Relaxed surfaces of MgDy2WTa2N6 (Cmcm)

Miller indices refer to the conventional cell with roughly a = 9.2 Å, b = 5.3 Å, c = 10.9 Å. A slab's termination, or an adsorbate's site, needn't be the most stable one. Unless it was free, the lattice is the bulk crystal's, which may come from another functional.

A (001) slab (8 Dy, 4 Mg, 24 N, 8 Ta and 4 W atoms), relaxed in r2SCAN:
48
Lattice="5.3588 0 0 0 9.2379 0 0 0 26.3146" pbc="T T F"
Dy 2.702 7.598 7.846
Dy 5.305 3.195 7.876
Mg 0.01 0.016 7.985
N 0.841 1.566 9.121
N 0.928 7.747 9.144
N 3.591 9.183 9.132
N 3.612 3.12 9.197
N 0.848 4.606 9.198
N 3.553 6.152 9.196
W 1.785 0.047 10.405
Ta 4.429 1.512 10.41
Ta 1.829 3.077 10.376
W 4.432 4.665 10.426
Ta 1.749 6.123 10.397
Ta 4.492 7.674 10.423
N 0.86 1.487 11.693
N 3.547 3.149 11.719
N 0.944 4.605 11.717
N 3.524 6.103 11.726
N 0.877 7.771 11.706
N 3.62 9.226 11.711
Dy 0.005 3.074 13.14
Dy 2.674 7.695 13.143
Dy 2.674 1.545 13.175
Mg 2.679 4.621 13.165
Dy 0.006 6.162 13.171
Mg 0.001 9.236 13.15
N 1.736 0.014 14.597
N 4.491 1.47 14.596
N 1.819 3.132 14.622
N 4.418 4.631 14.604
N 1.802 6.086 14.609
N 4.514 7.753 14.589
Ta 0.85 1.542 15.938
Ta 3.609 3.107 15.905
W 0.894 4.572 15.91
Ta 3.547 6.183 15.892
Ta 0.93 7.734 15.918
W 3.607 9.192 15.888
N 1.832 0.013 17.117
N 4.426 1.499 17.118
N 4.485 7.705 17.119
N 1.838 3.053 17.194
N 4.447 4.674 17.183
N 1.752 6.11 17.17
Mg 2.669 4.603 18.329
Dy 2.733 1.424 18.438
Dy 5.336 6.259 18.468

A (001) slab (4 Dy, 2 Mg, 12 N, 4 Ta and 2 W atoms), relaxed in r2SCAN with the first 12 atoms held:
24
Lattice="5.3398 0 0 -2.6509 4.6353 0 0 0 24.8703" pbc="T T F"
N 0.867 1.495 10.269
N 3.539 3.145 10.268
N 0.973 4.633 10.268
Mg 0 0 11.713
Dy 2.678 1.544 11.713
Dy 0.011 3.091 11.713
N 1.716 0.002 13.158
N -0.85 1.49 13.158
N 1.822 3.14 13.157
W 0.898 1.548 14.457
Ta 3.571 3.085 14.457
Ta 0.905 4.632 14.457
N 0.871 1.501 7.855
N 3.447 2.954 7.867
N 0.853 4.459 7.867
Ta 4.451 1.468 8.808
Ta -0.936 4.593 8.808
W 1.789 3.084 8.906
N 4.46 1.529 15.746
N 1.793 3.091 15.745
N -0.887 4.63 15.746
Mg 2.679 4.619 17.097
Dy 2.653 1.517 17.245
Dy -0.001 3.056 17.245

A (010) slab (16 Dy, 8 Mg, 48 N, 16 Ta and 8 W atoms), relaxed in r2SCAN:
96
Lattice="9.2379 0 0 0 10.9746 0 0 0 26.9564" pbc="T T F"
Ta 1.619 8.231 7.933
Ta 7.619 8.231 7.933
W 4.619 8.231 8.013
N 0 6.932 8.504
N 0 9.53 8.504
N 3.159 6.904 8.611
N 6.079 6.904 8.611
N 3.159 9.558 8.611
N 6.079 9.558 8.611
Dy 1.581 0.055 9.355
Dy 7.657 0.055 9.355
Dy 1.581 5.432 9.355
Dy 7.657 5.432 9.355
Mg 4.619 5.507 9.488
Mg 4.619 10.955 9.488
N 0 1.404 10.406
N 3.15 1.428 10.36
N 6.088 1.428 10.36
N 0 4.083 10.406
N 3.15 4.06 10.36
N 6.088 4.06 10.36
W 0 8.231 10.378
Ta 3.068 8.231 10.438
Ta 6.17 8.231 10.438
Ta 1.541 2.744 11.217
W 4.619 2.744 11.213
Ta 7.697 2.744 11.217
N 1.48 6.906 11.232
N 7.758 6.906 11.232
N 1.48 9.556 11.232
N 7.758 9.556 11.232
N 4.619 6.946 11.255
N 4.619 9.515 11.255
Mg 0 0.008 12.07
Mg 0 5.479 12.07
Dy 3.079 5.497 12.151
Dy 6.159 5.497 12.151
Dy 3.079 10.965 12.151
Dy 6.159 10.965 12.151
N 1.493 1.463 12.967
N 7.745 1.463 12.967
N 1.493 4.024 12.967
N 7.745 4.024 12.967
N 4.619 1.444 13.09
N 4.619 4.043 13.09
Ta 1.531 8.231 13.056
W 4.619 8.231 13.088
Ta 7.707 8.231 13.056
W 0 2.744 13.868
Ta 3.088 2.744 13.9
Ta 6.15 2.744 13.9
N 0 6.931 13.866
N 0 9.531 13.866
N 3.126 6.951 13.989
N 6.112 6.951 13.989
N 3.126 9.511 13.989
N 6.112 9.511 13.989
Dy 1.54 0.009 14.806
Dy 7.697 0.009 14.806
Dy 1.54 5.478 14.806
Dy 7.697 5.478 14.806
Mg 4.619 5.496 14.887
Mg 4.619 10.966 14.887
N 3.139 1.419 15.724
N 6.099 1.419 15.724
N 0 1.459 15.701
N 0 4.028 15.701
N 3.139 4.068 15.724
N 6.099 4.068 15.724
W 0 8.231 15.744
Ta 3.078 8.231 15.74
Ta 6.16 8.231 15.74
Ta 1.551 2.744 16.518
Ta 7.687 2.744 16.518
W 4.619 2.744 16.578
N 1.469 6.915 16.597
N 4.619 6.891 16.55
N 7.769 6.915 16.597
N 1.469 9.547 16.597
N 7.769 9.547 16.597
N 4.619 9.571 16.55
Mg 0 0.02 17.468
Mg 0 5.468 17.468
Dy 3.038 5.543 17.601
Dy 6.2 5.543 17.601
Dy 3.038 10.919 17.601
Dy 6.2 10.919 17.601
N 1.46 1.417 18.345
N 7.778 1.417 18.345
N 1.46 4.071 18.345
N 7.778 4.071 18.345
N 4.619 1.445 18.452
N 4.619 4.043 18.452
W 0 2.744 18.943
Ta 3 2.744 19.024
Ta 6.238 2.744 19.024

A (310) slab (16 Dy, 8 Mg, 48 N, 16 Ta and 8 W atoms), relaxed in r2SCAN:
96
Lattice="9.2707 0 0 0 10.9746 0 0 0 26.9169" pbc="T T F"
Ta 3.138 2.744 7.928
W 6.214 2.744 7.998
Ta 9.246 2.744 7.957
N 4.64 1.426 8.515
N 4.64 4.061 8.515
N 1.505 1.441 8.589
N 7.837 1.416 8.624
N 1.505 4.046 8.589
N 7.837 4.071 8.624
Dy 6.249 5.535 9.324
Dy 6.249 10.927 9.324
Dy 3.071 5.555 9.35
Dy 3.071 10.907 9.35
Mg 0.027 0.036 9.482
Mg 0.027 5.451 9.482
N 7.804 6.891 10.338
N 7.804 9.571 10.338
W 1.577 2.744 10.402
Ta 4.642 2.744 10.405
Ta 7.757 2.744 10.416
N 1.543 6.91 10.359
N 4.647 6.91 10.412
N 1.543 9.552 10.359
N 4.647 9.552 10.412
N 3.179 1.41 11.221
N 6.146 1.412 11.224
N 0.029 1.461 11.23
N 0.029 4.026 11.23
N 3.179 4.077 11.221
N 6.146 4.076 11.224
Ta 0.042 8.231 11.189
W 3.135 8.231 11.234
Ta 6.206 8.231 11.205
Dy 1.577 0.022 12.134
Mg 4.669 0.001 12.061
Dy 7.755 0.014 12.131
Dy 1.577 5.465 12.134
Mg 4.669 5.486 12.061
Dy 7.755 5.473 12.131
N 3.171 6.947 12.948
N 6.174 6.948 12.941
N 3.171 9.515 12.948
N 6.174 9.514 12.941
Ta 3.137 2.744 13.037
W 6.206 2.744 13.047
Ta 0.03 2.744 13.069
N 0.036 6.936 13.058
N 0.036 9.526 13.058
Ta 4.682 8.231 13.848
N 4.676 1.448 13.859
N 4.676 4.039 13.859
Ta 1.575 8.231 13.88
W 7.776 8.231 13.87
N 1.541 1.46 13.968
N 7.809 1.461 13.976
N 1.541 4.028 13.968
N 7.809 4.027 13.976
Dy 3.135 5.51 14.783
Dy 6.228 5.502 14.786
Dy 3.135 10.952 14.783
Dy 6.228 10.96 14.786
Mg 0.043 -0.001 14.856
Mg 0.043 5.488 14.856
W 1.577 2.744 15.683
Ta 4.67 2.744 15.728
Ta 7.776 2.744 15.712
N 1.533 6.897 15.696
N 4.683 6.949 15.687
N 7.837 6.899 15.693
N 4.683 9.513 15.687
N 1.533 9.565 15.696
N 7.837 9.563 15.693
N 0.065 1.423 16.505
N 0.065 4.064 16.505
Ta 0.07 8.231 16.512
W 3.135 8.231 16.515
Ta 6.226 8.231 16.501
N 3.169 1.423 16.558
N 6.178 1.404 16.579
N 3.169 4.065 16.558
N 6.178 4.084 16.579
Mg 4.685 5.524 17.435
Mg 4.685 10.938 17.435
Dy 7.734 0.048 17.593
Dy 1.641 0.068 17.567
Dy 1.641 5.42 17.567
Dy 7.734 5.44 17.593
N 3.207 6.928 18.328
N 6.146 6.903 18.292
N 3.207 9.534 18.328
N 6.146 9.559 18.292
N 0.072 6.914 18.402
N 0.072 9.548 18.402
W 7.769 8.231 18.919
Ta 1.574 8.231 18.989
Ta 4.737 8.231 18.96

A (110) slab (12 Dy, 6 Mg, 36 N, 12 Ta and 6 W atoms), relaxed in r2SCAN:
72
Lattice="5.3398 0 0 0 10.9746 0 0 0 27.711" pbc="T T F"
Dy 2.732 0.014 7.424
Dy 2.732 5.474 7.424
N 0.833 6.877 7.826
N 0.833 9.585 7.826
N 4.486 1.37 7.86
Ta 0.545 2.744 7.867
N 4.486 4.117 7.86
W 4.88 8.231 7.919
Mg 0.031 0.016 9.143
N 1.775 1.429 9.124
N 1.775 4.058 9.124
Mg 0.031 5.471 9.143
N 3.618 6.908 9.16
N 3.618 9.554 9.16
Ta 3.526 2.744 9.26
Ta 1.902 8.231 9.262
Dy 2.712 0.009 10.724
N 4.485 1.462 10.738
N 4.485 4.025 10.738
Dy 2.712 5.478 10.724
N 0.954 6.948 10.729
N 0.954 9.514 10.729
W 0.914 2.744 10.783
Ta 4.51 8.231 10.777
Dy 0.048 0.001 12.296
Ta 3.583 2.744 12.331
Dy 0.048 5.486 12.296
W 1.857 8.231 12.32
N 1.849 1.445 12.366
N 1.849 4.042 12.366
N 3.583 6.932 12.359
N 3.583 9.53 12.359
N 1.015 6.928 13.849
N 1.015 9.534 13.849
Mg 2.727 0 13.855
N 4.439 1.441 13.862
Ta 0.933 2.744 13.857
N 4.439 4.047 13.862
Mg 2.727 5.487 13.855
Ta 4.521 8.231 13.854
N 3.605 6.933 15.345
N 3.605 9.529 15.345
N 1.871 1.445 15.352
W 3.597 2.744 15.391
N 1.871 4.043 15.352
Dy 0.066 5.489 15.415
Ta 1.871 8.231 15.38
Dy 0.066 10.973 15.415
Ta 0.944 2.744 16.934
W 4.54 8.231 16.928
N 4.5 1.461 16.982
N 4.5 4.026 16.982
Dy 2.742 5.497 16.987
N 0.969 6.949 16.973
N 0.969 9.513 16.973
Dy 2.742 10.965 16.987
Ta 3.551 2.744 18.449
Ta 1.928 8.231 18.451
N 1.836 1.421 18.551
N 1.836 4.067 18.551
Mg 0.083 5.504 18.568
N 3.679 6.917 18.587
N 3.679 9.545 18.587
Mg 0.083 10.958 18.568
W 0.573 2.744 19.792
Ta 4.909 8.231 19.843
N 4.621 1.39 19.885
N 4.621 4.098 19.885
N 0.968 6.858 19.851
N 0.968 9.604 19.851
Dy 2.722 5.501 20.287
Dy 2.722 10.961 20.287
